Relaxed structures from a DFT study of Sn on Si's site at the C core of the basal 30° Shockley partial in SiC (P63mc)

They can include metastable forms and reference structures, such as a clean host or a free molecule. Learned potentials proposed many of the starting structures, and made any amorphous part.

The defect in the dipole's cell (C448Si447Sn, charge +2), relaxed in r2SCAN:
896
Lattice="19.1785 -20.1684 -0.681 18.2296 20.1684 0.7312 0 0 12.3107" pbc="T T T"
C 20.712 -0.314 0.025
Si 17.16 0.31 0.04
Si 20.817 -2.204 0.142
C 15.422 -0.335 0.098
Si 11.867 0.244 0.081
C 17.267 -17.957 0.18
Si 20.832 -17.331 0.19
C 20.884 -15.441 0.245
C 20.899 -5.355 0.247
Si 19.106 -4.732 0.233
C 19.057 -2.837 0.163
C 24.433 -2.802 0.197
Si 15.501 -2.226 0.2
Si 26.204 -2.15 0.217
C 15.551 -15.434 0.277
Si 19.113 -14.808 0.255
C 19.139 -12.914 0.288
C 24.5 -12.925 0.312
Si 15.587 -12.286 0.322
Si 20.925 -12.29 0.289
C 15.593 -10.406 0.324
C 20.932 -10.398 0.302
Si 17.371 -9.774 0.302
Si 22.713 -9.765 0.324
C 17.366 -7.883 0.286
C 22.707 -7.862 0.319
Si 15.586 -7.266 0.301
Si 20.918 -7.248 0.286
C 15.57 -5.385 0.275
Si 13.789 -4.772 0.322
Si 24.471 -4.704 0.284
C 13.759 -2.891 0.295
C 13.805 -12.903 0.362
C 10.257 -10.393 0.43
C 26.287 -10.402 0.383
Si 12.037 -9.775 0.377
Si 28.07 -9.77 0.447
C 12.033 -7.897 0.359
Si 10.252 -7.291 0.424
Si 26.284 -7.219 0.392
C 10.247 -5.423 0.433
C 26.28 -5.301 0.362
Si 10.248 -2.337 0.374
C 28.066 -7.853 0.472
Si 8.476 -4.791 0.504
Si 29.896 -4.703 0.532
C 8.481 -2.914 0.548
C 31.671 -5.346 0.586
C 29.935 -2.796 0.583
Si 8.648 0.242 0.622
C 3.213 -2.845 0.667
Si 4.991 -2.221 0.657
Si 31.754 -2.193 0.671
C 5.054 -0.327 0.761
C 31.874 -0.295 0.811
Si 3.313 0.314 0.78
Si 35.42 0.323 0.822
Si 30.149 0.355 0.881
C 3.419 2.204 0.871
Si 7.045 2.788 0.938
Si 33.745 2.85 0.948
C 8.842 2.114 0.99
C 30.201 2.247 1.011
C 7.087 4.687 0.994
Si 5.301 5.338 0.962
Si 7.111 7.859 1.038
Si 28.486 2.984 1.14
Si 10.697 5.297 1.117
Si 32.022 5.381 1.063
C 10.69 7.214 1.12
C 12.498 4.684 1.25
C 28.489 4.83 1.163
Si 26.708 5.43 1.246
C 26.707 7.299 1.236
Si 12.472 7.857 1.202
Si 28.486 7.909 1.175
C 12.463 9.759 1.212
Si 24.924 10.4 1.233
C 24.926 12.277 1.23
Si 12.473 12.922 1.241
C 25.001 2.255 1.333
Si 12.523 2.783 1.34
C 23.183 4.754 1.33
Si 16.077 5.351 1.324
Si 21.4 5.377 1.348
C 16.054 7.248 1.28
C 21.383 7.265 1.312
Si 17.827 7.878 1.304
Si 23.15 7.901 1.289
C 17.817 9.767 1.291
C 23.148 9.776 1.27
Si 14.248 10.391 1.258
Si 19.595 10.401 1.294
C 14.252 12.294 1.277
C 19.602 12.294 1.3
Si 17.827 12.916 1.306
Si 23.156 12.909 1.274
C 17.85 14.807 1.335
C 23.17 14.79 1.306
Si 16.081 15.438 1.331
Si 21.407 15.431 1.338
C 14.342 2.185 1.417
C 19.712 2.215 1.437
Si 17.918 2.838 1.429
Si 23.219 2.872 1.385
C 17.868 4.726 1.359
C 16.127 17.336 1.387
Si 17.921 17.964 1.409
Si 19.817 0.321 1.55
Si 25.072 0.362 1.471
C 17.995 19.86 1.486
C 18.078 -0.324 1.585
C 23.354 -0.298 1.553
Si 14.46 0.291 1.6
C 19.926 -17.959 1.714
Si 18.167 -17.328 1.73
C 16.407 -2.852 1.736
C 21.736 -2.824 1.703
Si 18.159 -2.213 1.692
Si 23.501 -2.188 1.702
C 12.668 -0.363 1.707
C 18.213 -15.44 1.787
Si 16.449 -14.803 1.817
Si 21.791 -14.815 1.794
C 21.817 -12.916 1.826
Si 18.253 -12.29 1.832
Si 23.606 -12.295 1.849
C 18.26 -10.403 1.839
Si 20.039 -9.769 1.838
C 14.697 -7.886 1.849
C 20.033 -7.873 1.827
Si 18.25 -7.256 1.819
C 18.231 -5.368 1.784
C 23.584 -5.336 1.824
Si 16.446 -4.745 1.796
Si 21.782 -4.722 1.78
C 27.207 -2.719 1.825
Si 12.835 -2.247 1.816
C 16.47 -12.914 1.852
Si 12.926 -12.272 1.913
C 12.928 -10.401 1.907
C 23.609 -10.396 1.868
Si 14.704 -9.773 1.867
Si 25.393 -9.764 1.912
C 25.388 -7.849 1.92
Si 12.914 -7.274 1.887
Si 23.597 -7.235 1.863
C 12.896 -5.393 1.874
Si 27.191 -4.664 1.904
Si 9.363 -9.775 1.979
C 9.361 -7.904 1.969
Si 7.587 -7.278 2.028
Si 28.966 -7.229 2.027
C 28.975 -5.316 2.041
Si 11.116 -4.769 1.955
C 11.074 -2.849 1.973
C 7.595 -5.404 2.054
Si 5.836 -4.751 2.11
Si 32.583 -4.725 2.148
Si 7.66 -2.261 2.129
Si 29.052 -2.168 2.123
C 5.871 -2.857 2.169
C 32.63 -2.824 2.209
Si 2.344 -2.208 2.216
C 7.81 -0.369 2.216
Si 34.434 -2.202 2.253
C 2.409 -0.313 2.296
C 34.521 -0.306 2.349
Si 0.661 0.32 2.312
Si 6.015 0.287 2.286
C 29.28 -0.292 2.418
Si 32.776 0.332 2.375
Si 27.647 0.555 2.361
C 6.12 2.176 2.445
Si 4.34 2.821 2.428
C 32.848 2.22 2.48
Si 31.108 2.873 2.547
C 4.391 4.714 2.485
Si 9.779 2.727 2.616
C 9.791 4.647 2.621
C 31.126 4.753 2.607
Si 8 5.309 2.556
C 8.007 7.223 2.582
Si 9.792 7.849 2.648
C 27.625 2.373 2.706
Si 29.376 5.427 2.69
C 29.376 7.295 2.706
C 9.786 9.758 2.675
Si 11.568 10.394 2.74
Si 25.854 2.932 2.832
C 25.829 4.794 2.805
Si 13.395 5.33 2.791
C 13.376 7.234 2.754
C 18.722 7.256 2.85
C 24.043 7.282 2.826
Si 15.154 7.867 2.807
Si 20.491 7.888 2.848
Si 25.815 7.908 2.782
C 15.143 9.761 2.803
C 20.485 9.771 2.831
C 25.814 9.775 2.764
Si 16.925 10.396 2.827
Si 22.26 10.404 2.813
C 11.569 12.304 2.765
C 16.931 12.293 2.84
C 22.266 12.29 2.815
Si 15.153 12.915 2.826
Si 20.494 12.916 2.841
C 11.608 2.134 2.882
C 22.365 2.23 2.946
Si 15.241 2.823 2.944
C 15.193 4.714 2.863
C 20.53 4.736 2.899
Si 18.744 5.363 2.891
Si 24.05 5.404 2.851
C 15.177 14.81 2.855
C 20.513 14.802 2.871
Si 18.747 15.436 2.885
C 18.789 17.331 2.94
C 26.079 -0.244 3.043
C 17.043 2.205 2.976
Si 20.576 2.851 2.961
C 15.42 -0.34 3.127
C 20.724 -0.312 3.112
Si 17.162 0.309 3.091
Si 22.46 0.34 3.069
C 19.064 -2.836 3.244
Si 20.823 -2.202 3.223
C 17.268 -17.958 3.26
Si 20.835 -17.333 3.266
C 20.885 -15.442 3.322
Si 19.114 -14.809 3.332
C 15.569 -5.383 3.349
C 20.901 -5.354 3.326
Si 19.109 -4.732 3.312
C 13.754 -2.879 3.335
C 24.455 -2.788 3.272
Si 15.501 -2.228 3.259
Si 26.238 -2.135 3.295
Si 11.796 0.249 3.283
C 15.551 -15.435 3.356
C 13.805 -12.905 3.44
C 19.14 -12.914 3.365
C 24.498 -12.923 3.389
Si 15.587 -12.287 3.399
Si 20.926 -12.29 3.366
C 15.593 -10.406 3.399
C 20.932 -10.399 3.38
Si 17.371 -9.774 3.379
Si 22.714 -9.766 3.401
C 12.032 -7.9 3.436
C 17.365 -7.882 3.362
C 22.707 -7.862 3.397
Si 15.585 -7.266 3.378
Si 20.919 -7.247 3.365
C 26.284 -5.3 3.435
Si 13.788 -4.767 3.387
Si 24.479 -4.697 3.359
C 10.256 -10.394 3.51
C 26.287 -10.402 3.459
Si 12.036 -9.777 3.453
Si 28.07 -9.77 3.523
C 28.067 -7.853 3.548
Si 10.252 -7.29 3.492
Si 26.285 -7.218 3.467
C 10.248 -5.421 3.502
Si 8.476 -4.792 3.592
Si 29.897 -4.711 3.611
Si 10.232 -2.321 3.611
C 31.672 -5.349 3.664
C 8.475 -2.919 3.656
C 3.216 -2.844 3.738
C 29.939 -2.808 3.667
Si 4.997 -2.221 3.725
Si 31.756 -2.195 3.754
C 5.076 -0.326 3.801
Si 3.324 0.312 3.836
C 31.877 -0.297 3.905
Si 8.591 0.262 3.851
Si 35.422 0.322 3.905
Si 30.153 0.361 3.939
C 3.423 2.202 3.946
Si 7.034 2.804 4.021
Si 33.746 2.849 4.026
Si 5.298 5.343 4.04
C 8.811 2.14 4.084
C 30.219 2.241 4.092
C 7.08 4.697 4.072
Si 32.023 5.38 4.14
Si 7.11 7.859 4.115
C 10.219 -0.507 4.157
Si 28.507 2.95 4.205
C 28.487 4.804 4.247
Si 10.7 5.3 4.19
C 10.691 7.216 4.196
C 12.505 4.693 4.32
Si 26.711 5.422 4.323
C 26.709 7.292 4.315
Si 12.473 7.857 4.276
Si 28.486 7.908 4.255
C 12.464 9.759 4.288
C 23.149 9.776 4.347
Si 14.249 10.391 4.335
Si 24.925 10.401 4.309
C 24.928 12.28 4.306
Si 12.474 12.92 4.319
Si 23.157 12.91 4.349
C 25.006 2.27 4.406
Si 12.54 2.799 4.409
C 17.867 4.726 4.436
C 23.184 4.756 4.407
Si 16.076 5.35 4.401
Si 21.4 5.378 4.425
C 16.053 7.247 4.358
C 21.384 7.266 4.39
Si 17.827 7.878 4.381
Si 23.151 7.9 4.366
C 17.817 9.767 4.369
Si 19.595 10.401 4.371
C 14.253 12.293 4.354
C 19.602 12.293 4.378
Si 17.827 12.916 4.384
C 17.85 14.806 4.414
C 23.172 14.792 4.378
Si 16.081 15.437 4.409
Si 21.408 15.432 4.413
Si 25.117 0.396 4.524
C 14.363 2.191 4.487
C 19.711 2.215 4.514
Si 17.916 2.837 4.507
Si 23.218 2.876 4.46
C 16.127 17.335 4.468
Si 17.921 17.963 4.49
C 23.399 -0.292 4.631
Si 14.549 0.295 4.649
Si 19.811 0.321 4.625
C 17.996 19.859 4.57
C 12.861 -0.374 4.71
C 18.065 -0.322 4.656
C 19.931 -17.96 4.792
Si 18.17 -17.329 4.809
C 16.398 -2.849 4.809
C 21.748 -2.818 4.78
Si 18.154 -2.211 4.767
Si 23.517 -2.185 4.778
C 18.214 -15.44 4.865
Si 16.45 -14.803 4.895
Si 21.788 -14.811 4.871
C 16.47 -12.913 4.93
C 21.816 -12.914 4.904
Si 18.253 -12.29 4.909
Si 23.605 -12.295 4.926
C 18.26 -10.403 4.917
C 23.609 -10.396 4.946
Si 14.708 -9.779 4.944
Si 20.039 -9.77 4.916
C 14.706 -7.899 4.926
C 20.032 -7.873 4.904
Si 18.248 -7.256 4.896
Si 23.598 -7.234 4.939
C 12.929 -5.429 4.945
C 18.229 -5.367 4.861
C 23.588 -5.332 4.899
Si 16.442 -4.743 4.872
Si 21.787 -4.719 4.857
C 27.2 -2.733 4.907
Si 12.883 -2.269 4.877
Si 12.925 -12.274 4.991
C 12.927 -10.401 4.985
Si 25.393 -9.762 4.988
C 9.364 -7.893 5.047
C 25.389 -7.847 4.996
Si 12.93 -7.292 4.962
Si 11.156 -4.839 5.026
Si 27.188 -4.674 4.982
C 11.173 -3.009 5.034
Si 9.364 -9.77 5.057
Si 7.587 -7.277 5.106
Si 28.966 -7.232 5.105
C 7.589 -5.406 5.132
C 28.973 -5.32 5.119
Si 5.828 -4.755 5.188
Si 32.583 -4.727 5.226
C 5.843 -2.869 5.248
Si 7.603 -2.25 5.209
Si 29.028 -2.186 5.186
C 32.63 -2.826 5.29
Si 2.353 -2.208 5.293
Si 34.433 -2.203 5.333
C 7.616 -0.356 5.31
C 2.433 -0.313 5.371
C 29.18 -0.278 5.426
C 34.519 -0.307 5.432
Si 0.673 0.318 5.389
Si 5.928 0.304 5.375
Si 32.776 0.333 5.452
C 6.098 2.19 5.524
Si 4.331 2.832 5.507
C 32.85 2.219 5.562
Si 31.114 2.874 5.623
C 4.385 4.721 5.562
Si 8.001 5.313 5.633
Si 27.62 0.54 5.741
Si 9.801 2.743 5.68
C 9.797 4.658 5.697
C 31.127 4.751 5.686
C 8.007 7.226 5.66
Si 9.792 7.853 5.725
C 27.603 2.336 5.774
Si 29.374 5.418 5.767
C 13.376 7.242 5.829
C 29.375 7.288 5.784
C 9.786 9.76 5.752
C 25.816 9.777 5.84
Si 11.569 10.393 5.818
C 11.569 12.303 5.843
C 10.252 -0.509 5.904
C 11.645 2.156 5.936
Si 25.829 2.937 5.918
C 15.191 4.717 5.942
C 25.828 4.791 5.885
Si 13.396 5.343 5.865
Si 24.047 5.405 5.93
C 18.721 7.256 5.928
C 24.044 7.282 5.904
Si 15.155 7.87 5.884
Si 20.491 7.888 5.926
Si 25.816 7.907 5.859
C 15.144 9.764 5.881
C 20.485 9.772 5.909
Si 16.925 10.396 5.905
Si 22.26 10.405 5.89
C 16.931 12.293 5.918
C 22.267 12.292 5.892
Si 15.153 12.915 5.903
Si 20.494 12.917 5.918
C 15.176 14.809 5.933
C 20.516 14.803 5.948
C 22.367 2.231 6.021
Si 15.238 2.826 6.023
Si 20.575 2.851 6.038
C 20.53 4.736 5.976
Si 18.743 5.363 5.968
Si 18.749 15.437 5.962
C 18.794 17.332 6.019
Si 11.895 0.26 6.145
Si 22.469 0.341 6.143
C 17.042 2.207 6.057
C 15.43 -0.334 6.219
C 20.728 -0.311 6.183
C 26.068 -0.263 6.165
Si 17.165 0.311 6.18
C 17.268 -17.957 6.338
Si 20.835 -17.332 6.346
C 19.063 -2.834 6.319
Si 15.504 -2.226 6.343
Si 20.825 -2.201 6.298
C 15.552 -15.435 6.434
C 20.885 -15.442 6.4
Si 19.115 -14.808 6.41
C 19.14 -12.914 6.443
Si 20.926 -12.29 6.444
C 17.365 -7.883 6.441
Si 20.919 -7.246 6.441
C 15.571 -5.385 6.428
C 20.902 -5.352 6.402
Si 19.108 -4.731 6.388
Si 24.477 -4.702 6.438
C 13.762 -2.89 6.415
C 24.453 -2.792 6.354
Si 26.235 -2.168 6.389
C 13.806 -12.905 6.518
C 24.499 -12.924 6.467
Si 15.588 -12.287 6.478
C 15.593 -10.406 6.48
C 20.932 -10.398 6.457
C 26.286 -10.399 6.536
Si 12.036 -9.775 6.533
Si 17.371 -9.774 6.457
Si 22.714 -9.764 6.478
C 12.032 -7.896 6.514
C 22.708 -7.861 6.474
Si 15.586 -7.267 6.455
Si 26.284 -7.221 6.545
C 26.282 -5.303 6.515
Si 13.791 -4.771 6.462
Si 10.253 -2.312 6.505
C 10.256 -10.394 6.586
Si 28.07 -9.769 6.602
C 28.067 -7.854 6.627
Si 10.253 -7.285 6.578
C 10.251 -5.413 6.586
C 31.668 -5.346 6.742
Si 8.479 -4.785 6.658
Si 29.892 -4.708 6.687
C 8.489 -2.906 6.7
C 29.926 -2.794 6.739
C 3.216 -2.844 6.821
Si 4.997 -2.221 6.809
Si 31.747 -2.198 6.828
Si 8.673 0.254 6.759
C 5.072 -0.327 6.909
Si 3.323 0.313 6.933
C 31.843 -0.297 6.968
Si 35.42 0.322 6.982
Si 30.128 0.377 7.022
C 3.422 2.203 7.026
C 8.845 2.128 7.142
Si 7.046 2.792 7.09
Si 33.747 2.85 7.106
C 7.085 4.691 7.148
Si 5.3 5.34 7.116
C 30.208 2.246 7.167
Si 32.024 5.38 7.219
Si 7.108 7.864 7.192
Si 28.5 2.945 7.301
C 28.477 4.794 7.321
Si 10.693 5.314 7.27
C 10.688 7.225 7.274
Si 28.486 7.907 7.33
C 12.503 4.719 7.392
Si 26.704 5.422 7.405
C 16.052 7.249 7.436
C 26.708 7.292 7.393
Si 12.473 7.859 7.354
Si 23.15 7.9 7.444
C 12.464 9.76 7.366
C 17.817 9.767 7.447
C 23.148 9.775 7.424
Si 14.249 10.392 7.413
Si 19.595 10.401 7.449
Si 24.924 10.4 7.386
C 14.251 12.295 7.432
C 24.926 12.277 7.382
Si 12.472 12.921 7.397
Si 23.156 12.909 7.428
C 24.999 2.267 7.49
Si 12.529 2.834 7.471
Si 23.21 2.877 7.541
C 17.866 4.727 7.514
C 23.182 4.756 7.486
Si 16.075 5.352 7.48
Si 21.398 5.378 7.503
C 21.383 7.266 7.468
Si 17.826 7.879 7.459
C 19.602 12.294 7.456
Si 17.827 12.916 7.462
C 17.85 14.806 7.491
C 23.171 14.791 7.459
Si 16.081 15.437 7.487
Si 21.408 15.432 7.493
C 16.127 17.335 7.546
Si 25.094 0.394 7.643
C 14.342 2.195 7.569
C 19.71 2.216 7.591
Si 17.916 2.839 7.585
Si 17.921 17.963 7.567
C 17.996 19.859 7.645
C 12.773 -0.406 7.675
C 18.068 -0.322 7.735
C 23.384 -0.294 7.711
Si 14.495 0.298 7.718
Si 19.811 0.322 7.701
Si 18.154 -2.211 7.845
C 19.928 -17.959 7.87
Si 18.169 -17.327 7.886
C 18.214 -15.439 7.943
Si 21.792 -14.815 7.949
C 18.23 -5.366 7.938
Si 16.444 -4.743 7.95
Si 21.784 -4.72 7.935
C 16.401 -2.848 7.888
C 21.742 -2.819 7.858
Si 12.851 -2.259 7.935
Si 23.51 -2.188 7.86
Si 16.45 -14.802 7.973
C 16.471 -12.913 8.007
C 21.817 -12.916 7.981
Si 18.254 -12.289 7.987
Si 23.605 -12.294 8.004
C 18.261 -10.403 7.994
C 23.609 -10.395 8.023
Si 14.703 -9.772 8.022
Si 20.04 -9.769 7.993
C 14.695 -7.884 8.003
C 20.033 -7.872 7.981
Si 12.913 -7.267 8.041
Si 18.249 -7.255 7.973
Si 23.597 -7.235 8.017
C 12.896 -5.381 8.024
C 23.585 -5.334 7.978
C 27.192 -2.74 7.992
Si 12.925 -12.274 8.067
C 12.926 -10.402 8.062
Si 9.363 -9.774 8.133
Si 25.392 -9.763 8.067
C 9.361 -7.901 8.121
C 25.388 -7.848 8.075
Si 11.114 -4.755 8.109
Si 27.185 -4.679 8.064
C 11.07 -2.817 8.128
Si 7.586 -7.279 8.18
Si 28.966 -7.231 8.183
C 7.594 -5.408 8.203
C 28.973 -5.317 8.198
Si 5.836 -4.751 8.264
Si 32.58 -4.724 8.304
C 5.872 -2.857 8.323
Si 7.664 -2.265 8.282
Si 29.017 -2.186 8.271
C 32.623 -2.822 8.365
Si 2.346 -2.208 8.37
Si 34.429 -2.203 8.409
C 7.831 -0.371 8.367
C 2.414 -0.313 8.447
Si 6.023 0.287 8.439
C 29.151 -0.272 8.505
C 34.505 -0.305 8.504
Si 0.665 0.32 8.466
Si 32.756 0.335 8.531
C 6.123 2.176 8.599
C 32.842 2.22 8.638
Si 4.342 2.821 8.582
C 4.392 4.714 8.64
Si 31.106 2.875 8.711
Si 7.988 5.329 8.711
C 8 7.237 8.737
Si 9.756 2.784 8.763
C 9.77 4.687 8.775
C 31.123 4.752 8.762
Si 29.371 5.417 8.847
Si 9.789 7.855 8.804
C 9.786 9.762 8.831
Si 27.605 0.542 8.915
C 27.593 2.336 8.866
Si 13.395 5.343 8.948
C 13.375 7.242 8.91
C 29.373 7.287 8.857
Si 25.814 7.908 8.937
C 25.814 9.776 8.917
Si 11.569 10.394 8.896
C 11.569 12.304 8.921
C 11.587 2.337 9.007
Si 25.82 2.936 9.008
C 15.19 4.716 9.02
C 25.824 4.792 8.965
Si 18.741 5.364 9.047
Si 24.044 5.405 9.01
C 18.72 7.257 9.005
C 24.042 7.283 8.982
Si 15.154 7.871 8.963
Si 20.49 7.888 9.004
C 15.144 9.764 8.959
C 20.485 9.772 8.986
Si 16.925 10.397 8.983
Si 22.26 10.405 8.968
C 16.93 12.294 8.996
C 22.266 12.291 8.969
Si 15.152 12.916 8.981
Si 20.494 12.916 8.995
C 15.174 14.811 9.01
C 20.514 14.802 9.025
Si 18.748 15.436 9.04
C 17.039 2.206 9.132
C 22.358 2.231 9.099
Si 15.235 2.824 9.101
Si 20.571 2.851 9.116
C 20.527 4.737 9.054
C 18.791 17.331 9.096
C 26.04 -0.267 9.239
Si 17.151 0.31 9.249
Si 22.448 0.339 9.223
C 15.404 -0.334 9.287
C 20.711 -0.313 9.257
C 17.266 -17.956 9.414
Si 20.835 -17.332 9.421
C 19.057 -2.835 9.398
C 24.446 -2.794 9.434
Si 15.494 -2.224 9.415
Si 20.817 -2.202 9.376
Sn 11.721 0.249 9.39
C 15.551 -15.434 9.51
C 20.886 -15.442 9.477
Si 19.115 -14.808 9.487
C 19.14 -12.914 9.521
C 24.497 -12.921 9.545
Si 20.926 -12.29 9.522
C 20.932 -10.398 9.535
Si 17.371 -9.773 9.534
C 17.364 -7.881 9.517
Si 15.584 -7.264 9.533
Si 20.918 -7.247 9.519
C 15.566 -5.379 9.503
C 20.899 -5.354 9.48
Si 13.786 -4.762 9.541
Si 19.106 -4.731 9.466
Si 24.474 -4.703 9.518
C 13.746 -2.87 9.488
Si 26.226 -2.166 9.474
C 13.805 -12.904 9.594
Si 15.588 -12.286 9.553
C 15.593 -10.405 9.554
C 26.286 -10.399 9.617
Si 12.037 -9.774 9.608
Si 22.713 -9.765 9.556
C 12.033 -7.896 9.591
C 22.707 -7.862 9.552
Si 10.252 -7.288 9.645
Si 26.283 -7.222 9.625
C 26.28 -5.305 9.595
C 10.256 -10.392 9.662
Si 28.07 -9.769 9.681
C 28.066 -7.853 9.705
C 10.246 -5.419 9.655
Si 8.465 -4.807 9.747
C 31.667 -5.343 9.82
Si 29.89 -4.702 9.768
C 8.451 -2.946 9.812
C 29.92 -2.786 9.821
Si 10.199 -2.355 9.8
C 3.216 -2.844 9.892
Si 4.997 -2.222 9.88
Si 31.74 -2.193 9.907
C 5.076 -0.326 9.953
C 31.828 -0.292 10.048
Si 3.324 0.312 9.989
Si 8.546 0.26 10.032
Si 35.418 0.323 10.056
Si 30.102 0.38 10.142
C 3.424 2.203 10.1
C 8.811 2.141 10.235
C 30.196 2.253 10.248
Si 7.031 2.807 10.178
Si 33.744 2.851 10.182
C 7.077 4.7 10.228
Si 5.296 5.345 10.196
Si 10.694 5.311 10.349
Si 32.023 5.381 10.296
Si 7.107 7.864 10.272
Si 28.48 2.952 10.403
C 28.479 4.804 10.397
C 10.689 7.223 10.353
Si 12.473 7.858 10.435
Si 28.485 7.91 10.406
C 12.464 9.76 10.445
C 10.072 -0.603 10.474
C 12.507 4.722 10.489
Si 26.705 5.426 10.484
C 16.051 7.248 10.514
C 21.383 7.267 10.545
C 26.707 7.296 10.47
Si 17.826 7.878 10.537
Si 23.149 7.902 10.522
C 17.817 9.767 10.524
C 23.148 9.777 10.502
Si 14.248 10.393 10.491
Si 19.595 10.401 10.527
Si 24.924 10.401 10.464
C 14.251 12.296 10.51
C 19.602 12.294 10.534
C 24.927 12.279 10.459
Si 12.471 12.923 10.475
Si 17.827 12.916 10.54
Si 23.157 12.91 10.504
C 23.172 14.791 10.532
C 14.347 2.188 10.643
C 24.988 2.26 10.568
Si 12.534 2.839 10.572
Si 23.209 2.875 10.619
C 17.864 4.726 10.593
C 23.179 4.756 10.564
Si 16.073 5.35 10.558
Si 21.398 5.379 10.581
C 17.85 14.807 10.569
Si 16.081 15.438 10.564
Si 21.408 15.432 10.568
C 16.127 17.335 10.62
Si 17.921 17.964 10.643
Si 25.069 0.374 10.723
C 19.707 2.215 10.67
Si 17.913 2.836 10.663
C 17.994 19.86 10.721
C 18.051 -0.322 10.815
C 23.351 -0.294 10.771
Si 14.545 0.287 10.836
Si 19.801 0.32 10.779
C 19.93 -17.96 10.946
C 21.735 -2.823 10.934
Si 18.146 -2.212 10.924
Si 23.498 -2.185 10.935
Si 18.169 -17.328 10.962
C 18.214 -15.44 11.02
Si 21.787 -14.81 11.028
C 18.226 -5.366 11.016
Si 16.438 -4.741 11.029
Si 21.782 -4.722 11.013
C 16.389 -2.846 10.968
C 12.902 -0.435 11.032
Si 16.449 -14.802 11.05
C 16.469 -12.912 11.084
C 21.815 -12.913 11.06
Si 12.926 -12.271 11.144
Si 18.253 -12.289 11.065
Si 23.604 -12.295 11.083
C 12.928 -10.399 11.14
C 18.26 -10.403 11.072
C 23.609 -10.396 11.102
Si 14.709 -9.778 11.1
Si 20.039 -9.769 11.071
Si 25.392 -9.763 11.147
C 14.708 -7.898 11.081
C 20.031 -7.872 11.059
Si 12.932 -7.29 11.119
Si 18.247 -7.255 11.051
Si 23.596 -7.236 11.095
C 12.932 -5.425 11.105
C 23.582 -5.337 11.055
Si 27.187 -4.674 11.143
C 27.192 -2.738 11.068
Si 12.888 -2.296 11.066
Si 9.365 -9.771 11.211
C 9.364 -7.895 11.2
C 25.387 -7.848 11.154
Si 11.155 -4.85 11.187
C 11.171 -3.026 11.206
Si 7.585 -7.282 11.263
Si 28.966 -7.229 11.261
C 7.585 -5.415 11.29
C 28.973 -5.317 11.275
Si 5.825 -4.758 11.344
Si 32.582 -4.724 11.38
C 5.835 -2.872 11.406
C 32.627 -2.822 11.438
Si 7.592 -2.255 11.368
Si 2.352 -2.208 11.447
Si 29.015 -2.159 11.362
Si 34.431 -2.202 11.483
C 7.578 -0.357 11.488
C 2.43 -0.313 11.523
Si 0.671 0.318 11.541
Si 5.904 0.307 11.54
C 29.142 -0.256 11.627
C 34.512 -0.305 11.576
Si 32.767 0.337 11.604
C 6.093 2.193 11.68
C 32.843 2.222 11.712
Si 4.328 2.835 11.663
C 4.383 4.723 11.719
Si 9.795 2.737 11.839
Si 31.104 2.876 11.787
C 31.124 4.755 11.839
Si 8 5.311 11.789
C 8.007 7.225 11.815
C 27.585 2.376 11.937
C 9.795 4.654 11.853
Si 29.374 5.428 11.92
C 29.375 7.296 11.933
Si 9.791 7.852 11.883
C 9.786 9.759 11.909
C 25.819 4.801 12.041
Si 13.396 5.341 12.035
C 13.376 7.241 11.993
Si 15.154 7.87 12.042
Si 25.814 7.91 12.015
C 15.144 9.764 12.036
C 25.815 9.779 11.995
Si 11.569 10.394 11.974
Si 22.26 10.405 12.046
C 11.568 12.304 11.999
C 22.267 12.292 12.047
C 10.222 -0.536 12.111
C 11.635 2.144 12.091
Si 25.829 2.941 12.072
C 15.19 4.714 12.1
C 20.529 4.737 12.131
Si 18.743 5.363 12.124
Si 24.045 5.408 12.086
C 18.721 7.256 12.083
C 24.041 7.286 12.059
Si 20.491 7.888 12.082
C 20.485 9.772 12.064
Si 16.925 10.397 12.06
C 16.93 12.294 12.073
Si 15.152 12.916 12.059
Si 20.494 12.917 12.073
C 15.175 14.81 12.087
C 20.516 14.803 12.103
Si 18.749 15.437 12.117
C 25.947 -0.286 12.244
C 17.038 2.205 12.214
C 22.36 2.23 12.179
Si 15.232 2.821 12.181
Si 20.574 2.85 12.194
C 18.793 17.332 12.172
Si 22.449 0.337 12.296
Si 27.581 0.559 12.292
